Relaxed structures from a DFT study of TaCl5 adsorbed on bare C54-TiSi2(001)

They can include metastable forms and reference structures, such as a clean host or a free molecule. Learned potentials proposed many of the starting structures, and made any amorphous part.

A slab (5 Cl, 64 Si, 1 Ta and 32 Ti atoms), relaxed in r2SCAN+rVV10 with the first 48 atoms held:
102
Lattice="12.5473 0 0 -1.763 12.492 0 0 0 27" pbc="T T F"
Si 4.962 0.254 5
Ti 2.242 0.781 5
Si 12.07 1.307 5
Si 9.447 1.816 5
Ti 6.727 2.342 5
Si 4.008 2.869 5
Si 1.384 3.377 5
Ti 11.212 3.904 5
Si 8.493 4.43 5
Si 5.869 4.939 5
Ti 3.15 5.465 5
Si 0.43 5.992 5
Si 10.354 6.5 5
Ti 7.635 7.027 5
Si 4.915 7.553 5
Si 2.292 8.062 5
Ti -0.428 8.588 5
Si 9.4 9.115 5
Si 6.776 9.623 5
Ti 4.057 10.15 5
Si 1.337 10.676 5
Si -1.286 11.184 5
Ti 8.542 11.711 5
Si 5.822 12.238 5
Ti 0 0 7.127
Si 9.828 0.527 7.127
Si 7.204 1.035 7.127
Ti 4.485 1.562 7.127
Si 1.765 2.088 7.127
Si 11.689 2.596 7.127
Ti 8.97 3.123 7.127
Si 6.25 3.65 7.127
Si 3.627 4.158 7.127
Ti 0.907 4.684 7.127
Si 10.735 5.211 7.127
Si 8.112 5.719 7.127
Ti 5.392 6.246 7.127
Si 2.673 6.773 7.127
Si 0.049 7.281 7.127
Ti 9.877 7.808 7.127
Si 7.157 8.334 7.127
Si 4.534 8.842 7.127
Ti 1.815 9.369 7.127
Si -0.905 9.896 7.127
Si 9.019 10.404 7.127
Ti 6.299 10.931 7.127
Si 3.58 11.457 7.127
Si 0.956 11.965 7.127
Ti 10.758 1.562 9.24
Si 1.819 5.736 9.241
Ti 3.603 7.808 9.246
Si 5.387 9.879 9.242
Si 3.582 0.515 9.279
Si 0.914 1.056 9.27
Si 8.055 2.067 9.27
Si 5.387 2.609 9.279
Ti 2.699 3.132 9.318
Si -0.006 3.612 9.288
Si 9.918 4.095 9.289
Ti 7.199 4.69 9.29
Si 4.472 5.225 9.308
Ti 11.654 6.238 9.335
Si 8.963 6.757 9.261
Si 6.314 7.282 9.257
Si 0.893 8.333 9.257
Si 10.79 8.858 9.261
Ti 8.1 9.377 9.335
Si 2.734 10.39 9.308
Ti 0.008 10.926 9.29
Si 9.835 11.52 9.289
Si 7.213 12.002 9.288
Ti 4.507 12.484 9.319
Si 7.708 3.277 11.32
Si 2.196 4.615 11.32
Si 5.01 11 11.32
Si -0.501 12.338 11.32
Si 5.793 1.413 11.373
Si 3.176 1.712 11.372
Si -0.375 4.783 11.384
Ti 9.465 5.416 11.366
Si 6.622 6.114 11.353
Si 4.049 6.561 11.428
Ti 1.335 7.023 11.396
Si 11.143 7.737 11.394
Si 8.611 7.878 11.394
Ti 5.871 8.592 11.396
Si 3.156 9.054 11.428
Si 0.584 9.501 11.353
Ti 10.288 10.199 11.366
Si 7.582 10.833 11.384
Si 11.18 0.36 11.461
Ti 8.45 0.8 11.547
Ti 0.519 2.322 11.548
Si 10.337 2.763 11.461
Ti 4.929 3.865 11.476
Ti 2.276 11.751 11.475
Ta 4.484 1.562 13.552
Cl 7.043 0.891 13.791
Cl 1.922 2.233 13.79
Cl 5.001 3.931 13.852
Cl 2.204 11.685 13.851
Cl 4.482 1.561 15.954

A slab (5 Cl, 64 Si, 1 Ta and 32 Ti atoms), relaxed in r2SCAN+rVV10 with the first 48 atoms held:
102
Lattice="12.5473 0 0 -1.763 12.492 0 0 0 27" pbc="T T F"
Si 4.962 0.254 5
Ti 2.242 0.781 5
Si 12.07 1.307 5
Si 9.447 1.816 5
Ti 6.727 2.342 5
Si 4.008 2.869 5
Si 1.384 3.377 5
Ti 11.212 3.904 5
Si 8.493 4.43 5
Si 5.869 4.939 5
Ti 3.15 5.465 5
Si 0.43 5.992 5
Si 10.354 6.5 5
Ti 7.635 7.027 5
Si 4.915 7.553 5
Si 2.292 8.062 5
Ti -0.428 8.588 5
Si 9.4 9.115 5
Si 6.776 9.623 5
Ti 4.057 10.15 5
Si 1.337 10.676 5
Si -1.286 11.184 5
Ti 8.542 11.711 5
Si 5.822 12.238 5
Ti 0 0 7.127
Si 9.828 0.527 7.127
Si 7.204 1.035 7.127
Ti 4.485 1.562 7.127
Si 1.765 2.088 7.127
Si 11.689 2.596 7.127
Ti 8.97 3.123 7.127
Si 6.25 3.65 7.127
Si 3.627 4.158 7.127
Ti 0.907 4.684 7.127
Si 10.735 5.211 7.127
Si 8.112 5.719 7.127
Ti 5.392 6.246 7.127
Si 2.673 6.773 7.127
Si 0.049 7.281 7.127
Ti 9.877 7.808 7.127
Si 7.157 8.334 7.127
Si 4.534 8.842 7.127
Ti 1.815 9.369 7.127
Si -0.905 9.896 7.127
Si 9.019 10.404 7.127
Ti 6.299 10.931 7.127
Si 3.58 11.457 7.127
Si 0.956 11.965 7.127
Si 5.397 2.609 9.246
Si 4.474 5.198 9.243
Ti 11.654 6.231 9.234
Ti 6.267 0.019 9.311
Si 3.544 0.562 9.307
Si 0.913 1.084 9.253
Ti 10.776 1.565 9.292
Si 8.059 2.061 9.29
Ti 2.676 3.144 9.257
Si -0.044 3.696 9.291
Si 9.912 4.152 9.265
Ti 7.188 4.677 9.308
Si 1.839 5.721 9.327
Si 8.948 6.747 9.261
Si 6.319 7.289 9.283
Ti 3.606 7.793 9.312
Si 0.887 8.284 9.263
Si 10.819 8.777 9.291
Ti 8.124 9.351 9.3
Si 5.395 9.88 9.274
Si 2.702 10.434 9.276
Ti -0.007 10.948 9.324
Si 9.863 11.473 9.273
Si 7.237 11.984 9.266
Si 5.684 1.452 11.323
Si 4.133 6.324 11.325
Si 3.096 9.209 11.349
Si 0.511 9.47 11.318
Si 7.589 10.776 11.32
Si 11.242 0.141 11.405
Si 3.114 1.881 11.438
Ti 0.403 2.411 11.412
Si 10.218 2.918 11.374
Si 7.668 3.233 11.386
Ti 4.96 3.908 11.396
Si 2.229 4.409 11.438
Si -0.391 5.067 11.443
Ti 9.417 5.422 11.413
Si 6.712 6.121 11.391
Si 8.689 7.921 11.36
Ti 10.365 10.121 11.36
Si 4.986 11.118 11.358
Si -0.506 12.464 11.357
Ti 8.479 0.722 11.51
Ti 1.427 7.068 11.548
Si 11.274 7.45 11.452
Ti 5.827 8.645 11.459
Ti 2.254 11.686 11.466
Ta 4.036 10.167 13.524
Cl 2.501 8.027 13.787
Cl 5.931 8.661 13.84
Cl 2.136 11.674 13.844
Cl 5.614 12.31 13.756
Cl 4.051 10.183 15.924

A slab (5 Cl, 64 Si, 1 Ta and 32 Ti atoms), relaxed in r2SCAN+rVV10 with the first 48 atoms held:
102
Lattice="12.5473 0 0 -1.763 12.492 0 0 0 27" pbc="T T F"
Si 4.962 0.254 5
Ti 2.242 0.781 5
Si 12.07 1.307 5
Si 9.447 1.816 5
Ti 6.727 2.342 5
Si 4.008 2.869 5
Si 1.384 3.377 5
Ti 11.212 3.904 5
Si 8.493 4.43 5
Si 5.869 4.939 5
Ti 3.15 5.465 5
Si 0.43 5.992 5
Si 10.354 6.5 5
Ti 7.635 7.027 5
Si 4.915 7.553 5
Si 2.292 8.062 5
Ti -0.428 8.588 5
Si 9.4 9.115 5
Si 6.776 9.623 5
Ti 4.057 10.15 5
Si 1.337 10.676 5
Si -1.286 11.184 5
Ti 8.542 11.711 5
Si 5.822 12.238 5
Ti 0 0 7.127
Si 9.828 0.527 7.127
Si 7.204 1.035 7.127
Ti 4.485 1.562 7.127
Si 1.765 2.088 7.127
Si 11.689 2.596 7.127
Ti 8.97 3.123 7.127
Si 6.25 3.65 7.127
Si 3.627 4.158 7.127
Ti 0.907 4.684 7.127
Si 10.735 5.211 7.127
Si 8.112 5.719 7.127
Ti 5.392 6.246 7.127
Si 2.673 6.773 7.127
Si 0.049 7.281 7.127
Ti 9.877 7.808 7.127
Si 7.157 8.334 7.127
Si 4.534 8.842 7.127
Ti 1.815 9.369 7.127
Si -0.905 9.896 7.127
Si 9.019 10.404 7.127
Ti 6.299 10.931 7.127
Si 3.58 11.457 7.127
Si 0.956 11.965 7.127
Si 3.57 0.502 9.236
Si 8.064 2.055 9.243
Si 4.51 5.182 9.249
Si 6.309 7.315 9.236
Ti 8.081 9.378 9.237
Si 2.732 10.421 9.248
Ti 4.522 12.486 9.245
Si 0.907 1.051 9.292
Ti 10.75 1.56 9.32
Si 5.422 2.552 9.318
Ti 2.717 3.101 9.292
Si -0.017 3.681 9.343
Si 9.873 4.193 9.276
Ti 7.18 4.691 9.348
Si 1.804 5.752 9.254
Ti 11.664 6.244 9.321
Si 8.949 6.806 9.322
Ti 3.619 7.816 9.303
Si 0.903 8.314 9.29
Si 10.809 8.822 9.268
Si 5.361 9.935 9.287
Ti 0.026 10.918 9.3
Si 9.871 11.435 9.259
Si 7.247 11.931 9.286
Si 3.235 1.655 11.302
Si 7.628 3.146 11.342
Si 2.201 4.507 11.263
Si 6.637 6.205 11.337
Si 4.112 6.333 11.301
Si 3.1 9.291 11.339
Si 11.281 0.081 11.366
Ti 8.57 0.753 11.393
Si 10.207 3.024 11.36
Si 11.08 7.628 11.376
Si 8.485 8.184 11.44
Ti 5.811 8.625 11.383
Si 0.54 9.493 11.393
Ti 10.366 10.129 11.407
Si 7.632 10.611 11.425
Si 4.98 11.269 11.437
Ti 2.234 11.708 11.397
Si -0.476 12.337 11.385
Si 5.83 1.189 11.457
Ti 0.464 2.389 11.507
Ti 4.909 3.874 11.471
Si -0.449 4.92 11.539
Ti 1.417 6.971 11.494
Ti 9.326 5.475 11.569
Ta 1.103 4.642 13.549
Cl 3.563 3.996 13.821
Cl 8.83 5.454 13.776
Cl 0.693 2.259 13.902
Cl 1.822 6.965 13.883
Cl -0.615 5.081 15.028

A slab (5 Cl, 64 Si, 1 Ta and 32 Ti atoms), relaxed in r2SCAN+rVV10 with the first 48 atoms held:
102
Lattice="12.5473 0 0 -1.763 12.492 0 0 0 27" pbc="T T F"
Si 4.962 0.254 5
Ti 2.242 0.781 5
Si 12.07 1.307 5
Si 9.447 1.816 5
Ti 6.727 2.342 5
Si 4.008 2.869 5
Si 1.384 3.377 5
Ti 11.212 3.904 5
Si 8.493 4.43 5
Si 5.869 4.939 5
Ti 3.15 5.465 5
Si 0.43 5.992 5
Si 10.354 6.5 5
Ti 7.635 7.027 5
Si 4.915 7.553 5
Si 2.292 8.062 5
Ti -0.428 8.588 5
Si 9.4 9.115 5
Si 6.776 9.623 5
Ti 4.057 10.15 5
Si 1.337 10.676 5
Si -1.286 11.184 5
Ti 8.542 11.711 5
Si 5.822 12.238 5
Ti 0 0 7.127
Si 9.828 0.527 7.127
Si 7.204 1.035 7.127
Ti 4.485 1.562 7.127
Si 1.765 2.088 7.127
Si 11.689 2.596 7.127
Ti 8.97 3.123 7.127
Si 6.25 3.65 7.127
Si 3.627 4.158 7.127
Ti 0.907 4.684 7.127
Si 10.735 5.211 7.127
Si 8.112 5.719 7.127
Ti 5.392 6.246 7.127
Si 2.673 6.773 7.127
Si 0.049 7.281 7.127
Ti 9.877 7.808 7.127
Si 7.157 8.334 7.127
Si 4.534 8.842 7.127
Ti 1.815 9.369 7.127
Si -0.905 9.896 7.127
Si 9.019 10.404 7.127
Ti 6.299 10.931 7.127
Si 3.58 11.457 7.127
Si 0.956 11.965 7.127
Ti 10.759 1.56 9.239
Si 1.82 5.728 9.248
Si 5.382 9.881 9.248
Si 3.587 0.505 9.28
Si 0.919 1.042 9.263
Si 8.068 2.064 9.252
Si 5.38 2.616 9.272
Ti 2.696 3.13 9.319
Si -0.018 3.622 9.27
Si 9.906 4.126 9.322
Ti 7.186 4.693 9.309
Si 4.472 5.228 9.303
Ti 11.665 6.24 9.336
Si 8.963 6.749 9.294
Si 6.316 7.289 9.252
Ti 3.595 7.809 9.256
Si 0.885 8.341 9.259
Si 10.782 8.865 9.255
Ti 8.098 9.379 9.299
Si 2.742 10.395 9.301
Ti 0.014 10.929 9.295
Si 9.836 11.504 9.285
Si 7.222 11.981 9.287
Ti 4.513 12.479 9.307
Si 5.822 1.414 11.33
Si 7.724 3.236 11.306
Si 2.196 4.6 11.338
Si 6.6 6.138 11.345
Si 5.045 11.024 11.327
Si -0.529 12.338 11.339
Si 11.186 0.318 11.43
Si 3.148 1.695 11.357
Si 10.326 2.768 11.447
Si -0.373 4.767 11.365
Si 4.051 6.531 11.425
Ti 1.344 7.028 11.386
Si 11.141 7.738 11.356
Si 8.57 7.964 11.382
Ti 5.86 8.593 11.4
Si 3.15 9.094 11.421
Si 0.597 9.515 11.364
Ti 10.289 10.182 11.384
Si 7.61 10.783 11.39
Ti 8.496 0.801 11.498
Ti 0.471 2.319 11.476
Ti 4.936 3.875 11.473
Ti 2.289 11.735 11.48
Ti 9.431 5.437 11.566
Ta 4.514 1.56 13.454
Cl 9.359 5.386 13.824
Cl 6.923 0.955 13.926
Cl 5.065 3.881 13.9
Cl 2.255 11.724 13.916
Cl 2.161 2.146 14.016

A slab (5 Cl, 64 Si, 1 Ta and 32 Ti atoms), relaxed in rev-vdW-DF2 with the first 48 atoms held:
102
Lattice="12.6175 0 0 -1.7729 12.5619 0 0 0 27.1512" pbc="T T F"
Si 4.99 0.255 5.028
Ti 2.255 0.785 5.028
Si 12.138 1.314 5.028
Si 9.5 1.826 5.028
Ti 6.765 2.355 5.028
Si 4.03 2.885 5.028
Si 1.392 3.396 5.028
Ti 11.275 3.926 5.028
Si 8.541 4.455 5.028
Si 5.902 4.967 5.028
Ti 3.168 5.496 5.028
Si 0.432 6.026 5.028
Si 10.412 6.536 5.028
Ti 7.678 7.066 5.028
Si 4.942 7.595 5.028
Si 2.305 8.107 5.028
Ti -0.43 8.636 5.028
Si 9.453 9.166 5.028
Si 6.814 9.677 5.028
Ti 4.08 10.207 5.028
Si 1.344 10.736 5.028
Si -1.293 11.247 5.028
Ti 8.59 11.777 5.028
Si 5.855 12.306 5.028
Ti 0 0 7.167
Si 9.883 0.53 7.167
Si 7.244 1.041 7.167
Ti 4.51 1.571 7.167
Si 1.775 2.1 7.167
Si 11.755 2.611 7.167
Ti 9.02 3.141 7.167
Si 6.285 3.67 7.167
Si 3.647 4.181 7.167
Ti 0.912 4.71 7.167
Si 10.795 5.24 7.167
Si 8.157 5.751 7.167
Ti 5.422 6.281 7.167
Si 2.688 6.811 7.167
Si 0.049 7.322 7.167
Ti 9.932 7.852 7.167
Si 7.197 8.381 7.167
Si 4.559 8.892 7.167
Ti 1.825 9.421 7.167
Si -0.91 9.951 7.167
Si 9.069 10.462 7.167
Ti 6.334 10.992 7.167
Si 3.6 11.521 7.167
Si 0.961 12.032 7.167
Si 3.609 0.52 9.324
Si 0.909 1.057 9.323
Ti 10.819 1.57 9.294
Si 8.111 2.084 9.323
Si 5.411 2.621 9.324
Si -0.002 3.64 9.343
Si 9.97 4.124 9.335
Ti 7.241 4.715 9.338
Si 1.823 5.76 9.295
Si 9.02 6.798 9.312
Si 6.342 7.318 9.31
Ti 3.623 7.851 9.307
Si 0.905 8.385 9.309
Si 10.845 8.904 9.313
Si 5.424 9.942 9.296
Ti 0.006 10.987 9.338
Si 9.894 11.578 9.335
Si 7.249 12.062 9.343
Ti 2.71 3.149 9.364
Si 4.508 5.246 9.353
Ti 11.721 6.273 9.382
Ti 8.143 9.429 9.382
Si 2.739 10.457 9.353
Ti 4.537 12.553 9.364
Si 5.829 1.402 11.429
Si 3.192 1.739 11.429
Si 7.738 3.301 11.388
Si 2.213 4.629 11.395
Ti 9.511 5.453 11.421
Si 6.674 6.139 11.426
Ti 1.355 7.066 11.444
Ti 5.894 8.636 11.444
Si 0.574 9.563 11.426
Ti 10.354 10.249 11.421
Si 5.035 11.073 11.395
Si -0.49 12.402 11.387
Si 11.26 0.337 11.516
Si 10.378 2.804 11.516
Ti 4.964 3.878 11.523
Si -0.378 4.828 11.457
Si 4.094 6.554 11.48
Si 11.212 7.759 11.458
Si 8.654 7.943 11.458
Si 3.155 9.148 11.48
Si 7.626 10.875 11.457
Ti 2.284 11.825 11.523
Ti 8.501 0.805 11.59
Ti 0.52 2.336 11.59
Ta 4.51 1.57 13.614
Cl 7.071 0.889 13.84
Cl 1.948 2.252 13.84
Cl 5.045 3.944 13.905
Cl 2.202 11.758 13.904
Cl 4.509 1.57 16.021

A slab (5 Cl, 64 Si, 1 Ta and 32 Ti atoms), relaxed in vdW-DF2 with the first 48 atoms held:
102
Lattice="12.8861 0 0 -1.8106 12.8293 0 0 0 27.729" pbc="T T F"
Si 5.096 0.261 5.135
Ti 2.303 0.802 5.135
Si 12.396 1.342 5.135
Si 9.702 1.865 5.135
Ti 6.909 2.405 5.135
Si 4.116 2.946 5.135
Si 1.421 3.468 5.135
Ti 11.515 4.009 5.135
Si 8.722 4.55 5.135
Si 6.028 5.072 5.135
Ti 3.235 5.613 5.135
Si 0.442 6.154 5.135
Si 10.634 6.676 5.135
Ti 7.841 7.217 5.135
Si 5.048 7.757 5.135
Si 2.354 8.28 5.135
Ti -0.44 8.82 5.135
Si 9.654 9.361 5.135
Si 6.959 9.883 5.135
Ti 4.166 10.424 5.135
Si 1.373 10.964 5.135
Si -1.321 11.486 5.135
Ti 8.773 12.027 5.135
Si 5.979 12.568 5.135
Ti 0 0 7.319
Si 10.093 0.541 7.319
Si 7.399 1.063 7.319
Ti 4.606 1.604 7.319
Si 1.813 2.144 7.319
Si 12.005 2.666 7.319
Ti 9.212 3.207 7.319
Si 6.419 3.749 7.319
Si 3.725 4.27 7.319
Ti 0.931 4.811 7.319
Si 11.025 5.352 7.319
Si 8.331 5.873 7.319
Ti 5.538 6.415 7.319
Si 2.745 6.956 7.319
Si 0.05 7.478 7.319
Ti 10.144 8.019 7.319
Si 7.35 8.559 7.319
Si 4.656 9.081 7.319
Ti 1.864 9.622 7.319
Si -0.929 10.163 7.319
Si 9.262 10.685 7.319
Ti 6.469 11.226 7.319
Si 3.677 11.766 7.319
Si 0.982 12.288 7.319
Si 3.691 0.549 9.513
Si 0.919 1.089 9.512
Ti 11.049 1.603 9.475
Si 8.293 2.119 9.512
Si 5.523 2.659 9.513
Si -0.01 3.721 9.543
Si 10.193 4.184 9.507
Ti 7.405 4.801 9.548
Si 4.622 5.326 9.517
Si 1.849 5.864 9.468
Si 9.228 6.939 9.507
Si 6.473 7.448 9.484
Ti 3.7 8.017 9.524
Si 0.928 8.588 9.484
Si 11.059 9.097 9.507
Si 5.552 10.172 9.469
Si 2.779 10.71 9.517
Ti -0.003 11.235 9.548
Si 10.095 11.852 9.507
Si 7.413 12.315 9.543
Ti 2.765 3.219 9.562
Ti 11.969 6.423 9.6
Ti 8.318 9.612 9.601
Ti 4.637 12.816 9.562
Si 5.936 1.442 11.648
Si 3.281 1.767 11.649
Si 7.943 3.325 11.602
Si 2.215 4.763 11.62
Ti 9.752 5.523 11.593
Si 4.204 6.541 11.646
Ti 1.413 7.232 11.588
Ti 5.993 8.805 11.589
Si 3.199 9.495 11.645
Ti 10.54 10.514 11.592
Si 5.188 11.274 11.621
Si -0.537 12.713 11.601
Ti 5.083 3.954 11.72
Si -0.356 4.92 11.688
Si 6.776 6.314 11.666
Si 8.847 7.995 11.719
Si 11.443 8.041 11.719
Si 0.625 9.722 11.665
Si 7.759 11.116 11.689
Ti 2.322 12.083 11.72
Si 11.507 0.458 11.844
Ti 8.65 0.793 11.815
Ti 0.564 2.416 11.815
Si 10.596 2.745 11.846
Ta 4.609 1.604 13.885
Cl 7.265 0.871 14.159
Cl 1.944 2.336 14.156
Cl 5.164 4.03 14.17
Cl 2.234 12.008 14.17
Cl 4.605 1.604 16.337

A slab (5 Cl, 64 Si, 1 Ta and 32 Ti atoms), relaxed in optB88-vdW with the first 48 atoms held:
102
Lattice="12.6778 0 0 -1.7814 12.6219 0 0 0 27.2808" pbc="T T F"
Si 5.014 0.257 5.052
Ti 2.265 0.789 5.052
Si 12.195 1.321 5.052
Si 9.545 1.835 5.052
Ti 6.797 2.366 5.052
Si 4.05 2.899 5.052
Si 1.398 3.412 5.052
Ti 11.329 3.945 5.052
Si 8.581 4.476 5.052
Si 5.93 4.99 5.052
Ti 3.183 5.522 5.052
Si 0.434 6.054 5.052
Si 10.462 6.568 5.052
Ti 7.714 7.1 5.052
Si 4.966 7.632 5.052
Si 2.316 8.146 5.052
Ti -0.433 8.677 5.052
Si 9.498 9.21 5.052
Si 6.847 9.723 5.052
Ti 4.099 10.256 5.052
Si 1.351 10.787 5.052
Si -1.299 11.3 5.052
Ti 8.631 11.833 5.052
Si 5.883 12.365 5.052
Ti 0 0 7.201
Si 9.93 0.532 7.201
Si 7.279 1.046 7.201
Ti 4.532 1.578 7.201
Si 1.783 2.11 7.201
Si 11.811 2.623 7.201
Ti 9.063 3.156 7.201
Si 6.315 3.688 7.201
Si 3.665 4.201 7.201
Ti 0.916 4.733 7.201
Si 10.847 5.265 7.201
Si 8.196 5.779 7.201
Ti 5.448 6.311 7.201
Si 2.701 6.843 7.201
Si 0.049 7.357 7.201
Ti 9.98 7.889 7.201
Si 7.231 8.421 7.201
Si 4.581 8.934 7.201
Ti 1.834 9.466 7.201
Si -0.914 9.999 7.201
Si 9.113 10.512 7.201
Ti 6.364 11.045 7.201
Si 3.617 11.576 7.201
Si 0.966 12.089 7.201
Ti 10.871 1.578 9.328
Si 1.827 5.78 9.332
Si 6.369 7.348 9.344
Si 0.913 8.43 9.344
Si 5.455 9.997 9.332
Si 3.627 0.532 9.364
Si 0.911 1.066 9.363
Si 8.153 2.09 9.363
Si 5.436 2.623 9.364
Ti 2.722 3.165 9.406
Si -0.002 3.655 9.384
Si 10.02 4.131 9.376
Ti 7.282 4.734 9.385
Si 4.539 5.253 9.381
Ti 11.777 6.306 9.432
Si 9.071 6.828 9.352
Ti 3.641 7.889 9.365
Si 10.889 8.949 9.352
Ti 8.183 9.471 9.433
Si 2.743 10.525 9.381
Ti 0 11.044 9.385
Si 9.94 11.646 9.376
Si 7.284 12.122 9.384
Ti 4.56 12.612 9.406
Si 7.786 3.301 11.43
Si 2.209 4.658 11.442
Ti 9.566 5.467 11.449
Ti 10.395 10.311 11.449
Si 5.074 11.12 11.442
Si -0.503 12.477 11.43
Si 5.855 1.407 11.474
Si 3.209 1.749 11.474
Si -0.377 4.84 11.501
Si 6.706 6.188 11.475
Si 4.137 6.508 11.498
Ti 1.372 7.105 11.463
Si 11.261 7.829 11.511
Si 8.7 7.949 11.511
Ti 5.911 8.673 11.464
Si 3.147 9.27 11.498
Si 0.577 9.59 11.475
Si 7.66 10.937 11.502
Si 11.307 0.378 11.588
Ti 8.533 0.803 11.64
Ti 0.532 2.353 11.64
Si 10.434 2.778 11.588
Ti 4.996 3.89 11.559
Ti 2.288 11.888 11.559
Ta 4.533 1.578 13.661
Cl 7.107 0.883 13.9
Cl 1.959 2.273 13.9
Cl 5.077 3.958 13.951
Cl 2.207 11.82 13.951
Cl 4.534 1.578 16.073

The free adsorbate (5 Cl and 1 Ta atoms), relaxed in optB88-vdW:
6
pbc="F F F"
Ta 0 0 0
Cl 2.231 0.382 -0.289
Cl -1.49 0.702 -1.578
Cl -0.741 -1.083 1.867
Cl -0.207 2.043 1.104
Cl 0.207 -2.043 -1.104

A slab (5 Cl, 64 Si, 1 Ta and 32 Ti atoms), relaxed in rev-vdW-DF2 with the first 48 atoms held:
102
Lattice="12.6175 0 0 -1.7729 12.5619 0 0 0 27.1512" pbc="T T F"
Si 4.99 0.255 5.028
Ti 2.255 0.785 5.028
Si 12.138 1.314 5.028
Si 9.5 1.826 5.028
Ti 6.765 2.355 5.028
Si 4.03 2.885 5.028
Si 1.392 3.396 5.028
Ti 11.275 3.926 5.028
Si 8.541 4.455 5.028
Si 5.902 4.967 5.028
Ti 3.168 5.496 5.028
Si 0.432 6.026 5.028
Si 10.412 6.536 5.028
Ti 7.678 7.066 5.028
Si 4.942 7.595 5.028
Si 2.305 8.107 5.028
Ti -0.43 8.636 5.028
Si 9.453 9.166 5.028
Si 6.814 9.677 5.028
Ti 4.08 10.207 5.028
Si 1.344 10.736 5.028
Si -1.293 11.247 5.028
Ti 8.59 11.777 5.028
Si 5.855 12.306 5.028
Ti 0 0 7.167
Si 9.883 0.53 7.167
Si 7.244 1.041 7.167
Ti 4.51 1.571 7.167
Si 1.775 2.1 7.167
Si 11.755 2.611 7.167
Ti 9.02 3.141 7.167
Si 6.285 3.67 7.167
Si 3.647 4.181 7.167
Ti 0.912 4.71 7.167
Si 10.795 5.24 7.167
Si 8.157 5.751 7.167
Ti 5.422 6.281 7.167
Si 2.688 6.811 7.167
Si 0.049 7.322 7.167
Ti 9.932 7.852 7.167
Si 7.197 8.381 7.167
Si 4.559 8.892 7.167
Ti 1.825 9.421 7.167
Si -0.91 9.951 7.167
Si 9.069 10.462 7.167
Ti 6.334 10.992 7.167
Si 3.6 11.521 7.167
Si 0.961 12.032 7.167
Si 3.614 0.515 9.33
Si 0.914 1.045 9.315
Ti 10.82 1.567 9.296
Si 8.125 2.08 9.304
Si 5.403 2.624 9.321
Si -0.014 3.651 9.323
Si 4.508 5.245 9.345
Si 1.823 5.752 9.301
Si 6.343 7.326 9.302
Ti 3.615 7.852 9.324
Si 0.899 8.391 9.31
Si 10.837 8.909 9.306
Ti 8.14 9.431 9.34
Si 5.418 9.943 9.301
Si 2.745 10.466 9.344
Ti 0.012 10.991 9.346
Si 9.897 11.561 9.329
Si 7.261 12.038 9.343
Ti 2.706 3.147 9.365
Si 9.956 4.158 9.369
Ti 7.229 4.718 9.358
Ti -0.886 6.277 9.38
Si 9.018 6.795 9.351
Ti 4.544 12.549 9.353
Si 5.859 1.4 11.39
Si 3.16 1.728 11.42
Si 7.752 3.256 11.376
Si 2.21 4.611 11.411
Si -0.378 4.813 11.436
Si 6.66 6.168 11.416
Ti 1.365 7.07 11.432
Si 11.205 7.759 11.423
Ti 5.878 8.636 11.445
Si 0.574 9.57 11.436
Ti 10.356 10.231 11.436
Si 5.069 11.1 11.402
Si -0.518 12.407 11.409
Si 11.264 0.287 11.483
Ti 8.549 0.803 11.54
Ti 0.468 2.334 11.519
Si 10.367 2.815 11.499
Ti 4.973 3.886 11.521
Si 4.098 6.506 11.473
Si 8.607 8.043 11.452
Si 3.141 9.203 11.469
Si 7.654 10.813 11.463
Ti 2.292 11.811 11.529
Ti 9.479 5.476 11.616
Ta 4.541 1.57 13.516
Cl 9.392 5.424 13.876
Cl 6.955 0.952 13.971
Cl 5.107 3.898 13.951
Cl 2.255 11.796 13.967
Cl 2.184 2.168 14.066
